Relaxed structures: Fd-3m Si(110) on Cmce LaOS(201)

5 cells of Si(110) on 2 of LaOS(201), with [1-1-1] along [1-1-2]; the film is strained by +3.5% and −2.6% in the plane and −0.6% along its normal. The learned potential PET-MAD placed the film on the substrate, for up to three pairs of terminations. DFT then relaxed up to 6 Å on each side of the interface, with the rest of the substrate held and the rest of the film rigid, and the same atoms of each slab alone.

The interface (H10La36O36S36Si120), relaxed in r2SCAN+rVV10:
238
Lattice="2.9637 8.8638 0 -11.8549 0 0 0 0 57.6" pbc="T T F"
S -7.188 0.843 7.09
S -1.26 0.843 7.09
O -10.08 4.88 7.187
O -4.152 4.88 7.187
La -5.636 3.347 7.587
La 0.291 3.347 7.587
S -5.787 0.544 8.615
S 0.141 0.544 8.615
La -8.98 5.381 8.972
La -3.052 5.381 8.972
O -7.289 3.624 9.21
O -1.362 3.624 9.21
O -10.223 3.463 9.475
O -4.295 3.463 9.475
La -8.66 1.593 9.64
La -2.733 1.593 9.64
S -5.142 7.49 9.852
S 0.786 7.49 9.852
S -6.684 6.521 10.925
S -0.757 6.521 10.925
La -5.834 3.405 11.251
La 0.094 3.405 11.251
O -10.276 1.47 11.482
O -4.348 1.47 11.482
O -7.33 1.611 11.57
O -1.403 1.611 11.57
La -8.883 8.54 11.838
La -2.956 8.54 11.838
S -9.628 5.52 12.054
S -3.7 5.52 12.054
S -8.152 4.492 13.164
S -2.224 4.492 13.164
La -8.891 1.43 13.398
La -2.964 1.43 13.398
O -7.442 8.43 13.714
O -4.478 8.43 13.714
O -1.514 8.43 13.714
O 1.449 8.43 13.714
La -5.928 6.566 14.03
La 0 6.566 14.03
S -5.188 3.503 14.265
S 0.739 3.503 14.265
S -6.667 2.513 15.367
S -0.739 2.513 15.367
La -8.891 8.315 15.601
La -2.964 8.315 15.601
O -7.377 6.451 15.917
O -4.413 6.451 15.917
O -1.45 6.451 15.917
O 1.514 6.451 15.917
La -8.891 4.587 16.233
La -2.964 4.587 16.233
S -9.631 1.524 16.468
S -3.703 1.524 16.468
S -8.152 0.535 17.57
S -2.224 0.535 17.57
La -5.928 6.336 17.804
La 0 6.336 17.804
O -7.442 4.472 18.121
O -4.478 4.472 18.121
O -1.514 4.472 18.121
O 1.449 4.472 18.121
La -5.928 2.608 18.437
La 0 2.608 18.437
S -8.152 8.409 18.671
S -2.224 8.409 18.671
S -3.703 7.42 19.773
S 2.224 7.42 19.773
La -8.891 4.357 20.008
La -2.964 4.357 20.008
O -10.341 2.494 20.324
O -7.377 2.494 20.324
O -4.413 2.494 20.324
O -1.45 2.494 20.324
La -8.891 0.629 20.64
La -2.964 0.629 20.64
S -6.667 6.431 20.874
S -0.739 6.431 20.874
S 0.738 5.431 21.984
S -5.229 5.452 22.05
La 0.015 2.383 22.224
La -5.921 2.361 22.251
O -4.47 0.457 22.403
O -7.497 0.456 22.51
O -10.4 0.531 22.563
O -1.511 0.506 22.557
La -8.858 7.52 22.84
La -3.007 7.516 22.85
S -2.284 4.45 23.115
S -8.05 4.436 23.189
S -9.626 3.487 24.205
S -3.819 3.459 24.218
La -3.073 0.521 24.317
La -8.8 0.49 24.463
O -1.436 7.373 24.646
O -7.413 7.465 24.734
O 1.497 7.314 24.816
La -0.06 5.492 24.925
O -4.422 7.291 24.91
S -5.948 1.421 25.163
La -5.939 5.58 25.21
S -0.814 2.54 25.325
S -11.184 1.466 26.325
La -2.766 7.775 26.528
La -8.944 7.506 26.556
O -1.04 5.911 27.041
O -7.083 6.377 27.164
S -2.779 0.506 27.3
Si -5.484 3.618 28.042
Si -8.699 0.5 28.082
Si -9.953 4.437 28.058
Si -10.478 2.12 28.321
Si -4.433 5.737 28.327
Si -0.137 5.649 28.397
Si -6.339 7.067 28.501
Si -3.67 2.252 28.665
Si 0.448 7.873 28.944
Si -4.185 0.312 29.807
Si -6.724 3.239 30.074
Si -8.711 4.591 30.126
Si -7.748 1.107 30.177
Si -0.076 1.6 30.181
Si -2.045 2.865 30.251
Si -1.352 5.088 30.321
Si -7.83 6.745 30.284
Si -3.424 6.108 30.383
Si 2.234 8.229 30.364
Si -3.183 8.354 30.355
Si -5.493 3.634 32.108
Si -9.915 4.169 32.135
Si -4.107 0.212 32.215
Si -8.854 0.638 32.194
Si -10.745 1.989 32.189
Si -3.433 2.46 32.159
Si 0 5.484 32.195
Si -6.582 7.256 32.203
Si 0.767 7.708 32.182
Si -4.728 5.832 32.271
Si -7.472 1.057 34.087
Si -0.197 1.507 34.087
Si -2.137 2.83 34.087
Si -6.717 3.279 34.087
Si -8.657 4.603 34.087
Si -1.382 5.052 34.087
Si -3.323 6.375 34.087
Si -7.902 6.825 34.087
Si 2.012 8.148 34.087
Si -2.568 8.598 34.087
Si -4.212 0.171 35.996
Si -8.792 0.62 35.996
Si -10.732 1.944 35.996
Si -3.457 2.393 35.996
Si -5.397 3.716 35.996
Si -9.977 4.166 35.996
Si -0.063 5.489 35.996
Si -4.642 5.938 35.996
Si -6.583 7.262 35.996
Si 0.692 7.711 35.996
Si -7.472 1.057 37.905
Si -0.197 1.507 37.906
Si -2.137 2.83 37.905
Si -6.717 3.279 37.906
Si -8.657 4.603 37.905
Si -1.382 5.052 37.906
Si -3.323 6.375 37.905
Si -7.902 6.825 37.906
Si 2.012 8.148 37.905
Si -2.568 8.598 37.906
Si -4.212 0.171 39.815
Si -8.792 0.62 39.815
Si -10.732 1.944 39.815
Si -3.457 2.393 39.815
Si -5.397 3.716 39.815
Si -9.977 4.166 39.815
Si -0.063 5.489 39.815
Si -4.642 5.938 39.815
Si -6.583 7.262 39.815
Si 0.692 7.711 39.815
Si -7.472 1.057 41.724
Si -0.197 1.507 41.724
Si -2.137 2.83 41.724
Si -6.717 3.279 41.724
Si -8.657 4.603 41.724
Si -1.382 5.052 41.724
Si -3.323 6.375 41.724
Si -7.902 6.825 41.724
Si 2.012 8.148 41.724
Si -2.568 8.598 41.724
Si -4.212 0.171 43.633
Si -8.792 0.62 43.634
Si -10.732 1.944 43.633
Si -3.457 2.393 43.634
Si -5.397 3.716 43.633
Si -9.977 4.166 43.634
Si -0.063 5.489 43.633
Si -4.642 5.938 43.634
Si -6.583 7.262 43.633
Si 0.692 7.711 43.634
Si -7.467 1.058 45.531
Si -0.195 1.506 45.535
Si -2.132 2.831 45.531
Si -6.715 3.279 45.535
Si -8.652 4.604 45.531
Si -1.38 5.052 45.535
Si -3.318 6.377 45.531
Si -7.901 6.825 45.535
Si 2.017 8.149 45.531
Si -2.566 8.597 45.535
Si -4.202 0.173 47.433
Si -8.793 0.621 47.431
Si -10.722 1.946 47.433
Si -3.459 2.393 47.431
Si -5.387 3.719 47.433
Si -9.979 4.166 47.431
Si -0.053 5.491 47.433
Si -4.644 5.939 47.431
Si -6.573 7.264 47.433
Si 0.691 7.712 47.431
Si -7.449 1.066 49.301
Si -0.212 1.504 49.304
Si -2.115 2.839 49.301
Si -6.732 3.277 49.304
Si -8.635 4.612 49.301
Si -1.398 5.049 49.304
Si -3.3 6.384 49.301
Si -7.918 6.822 49.304
Si 2.035 8.157 49.301
Si -2.583 8.595 49.304
H -8.227 0.81 50.551
H 0.568 1.767 50.552
H -2.893 2.583 50.551
H -5.952 3.54 50.552
H -9.413 4.355 50.551
H -0.617 5.312 50.552
H -4.078 6.128 50.551
H -7.137 7.085 50.552
H 1.256 7.901 50.551
H -1.803 8.858 50.552

The strained slab of Fd-3m Si(110) alone (H10Si120), relaxed in r2SCAN+rVV10:
130
Lattice="2.9637 8.8638 0 -11.8549 0 0 0 0 35.84" pbc="T T F"
Si -4.312 0.129 6.766
Si -10.832 1.902 6.766
Si -5.497 3.674 6.766
Si -0.163 5.447 6.766
Si -6.683 7.22 6.766
Si -9.142 0.494 7.457
Si -3.807 2.267 7.457
Si -10.328 4.04 7.458
Si -4.993 5.812 7.457
Si 0.342 7.585 7.457
Si -7.4 1.078 8.835
Si -0.16 1.515 8.787
Si -2.065 2.85 8.835
Si -6.681 3.288 8.787
Si -8.585 4.624 8.835
Si -1.346 5.06 8.787
Si -3.251 6.396 8.835
Si -7.866 6.834 8.787
Si 2.084 8.169 8.835
Si -2.532 8.606 8.787
Si -4.214 0.167 10.719
Si -8.797 0.615 10.725
Si -10.734 1.94 10.719
Si -3.463 2.387 10.725
Si -5.4 3.712 10.719
Si -9.983 4.16 10.725
Si -0.065 5.485 10.719
Si -4.648 5.933 10.725
Si -6.585 7.258 10.719
Si 0.687 7.706 10.725
Si -7.466 1.054 12.635
Si -0.191 1.504 12.635
Si -2.131 2.827 12.635
Si -6.711 3.277 12.635
Si -8.652 4.6 12.635
Si -1.377 5.049 12.635
Si -3.317 6.373 12.635
Si -7.897 6.822 12.635
Si 2.018 8.145 12.635
Si -2.562 8.595 12.635
Si -4.206 0.168 14.544
Si -8.786 0.617 14.544
Si -10.726 1.941 14.544
Si -3.451 2.39 14.544
Si -5.391 3.713 14.544
Si -9.971 4.163 14.544
Si -0.057 5.486 14.544
Si -4.637 5.936 14.544
Si -6.577 7.259 14.544
Si 0.698 7.708 14.544
Si -7.466 1.054 16.453
Si -0.191 1.504 16.454
Si -2.131 2.827 16.453
Si -6.711 3.277 16.454
Si -8.652 4.6 16.453
Si -1.377 5.049 16.454
Si -3.317 6.373 16.453
Si -7.897 6.822 16.454
Si 2.018 8.145 16.453
Si -2.562 8.595 16.454
Si -4.206 0.168 18.363
Si -8.786 0.617 18.363
Si -10.726 1.941 18.363
Si -3.451 2.39 18.363
Si -5.391 3.713 18.363
Si -9.971 4.163 18.363
Si -0.057 5.486 18.363
Si -4.637 5.936 18.363
Si -6.577 7.259 18.363
Si 0.698 7.708 18.363
Si -7.466 1.054 20.272
Si -0.191 1.504 20.272
Si -2.131 2.827 20.272
Si -6.711 3.277 20.272
Si -8.652 4.6 20.272
Si -1.377 5.049 20.272
Si -3.317 6.373 20.272
Si -7.897 6.822 20.272
Si 2.018 8.145 20.272
Si -2.562 8.595 20.272
Si -4.206 0.168 22.181
Si -8.786 0.617 22.182
Si -10.726 1.941 22.181
Si -3.451 2.39 22.182
Si -5.391 3.713 22.181
Si -9.971 4.163 22.182
Si -0.057 5.486 22.181
Si -4.637 5.936 22.182
Si -6.577 7.259 22.181
Si 0.698 7.708 22.182
Si -7.461 1.056 24.079
Si -0.189 1.504 24.083
Si -2.127 2.828 24.079
Si -6.709 3.276 24.083
Si -8.647 4.601 24.079
Si -1.375 5.049 24.083
Si -3.312 6.374 24.079
Si -7.895 6.822 24.083
Si 2.023 8.146 24.079
Si -2.56 8.595 24.083
Si -4.196 0.17 25.981
Si -8.788 0.618 25.979
Si -10.716 1.943 25.981
Si -3.453 2.39 25.979
Si -5.381 3.716 25.981
Si -9.973 4.163 25.979
Si -0.047 5.489 25.981
Si -4.638 5.936 25.979
Si -6.567 7.261 25.981
Si 0.696 7.709 25.979
Si -7.444 1.063 27.849
Si -2.109 2.836 27.849
Si -8.629 4.609 27.849
Si -3.294 6.382 27.849
Si 2.04 8.154 27.849
Si -0.207 1.501 27.853
Si -6.727 3.274 27.853
Si -1.392 5.047 27.853
Si -7.912 6.819 27.853
Si -2.577 8.592 27.853
H -8.222 0.807 29.099
H 0.574 1.764 29.1
H -2.887 2.58 29.099
H -5.946 3.537 29.1
H -9.407 4.353 29.099
H -0.612 5.309 29.1
H -4.073 6.125 29.099
H -7.132 7.082 29.1
H 1.262 7.898 29.099
H -1.797 8.855 29.1
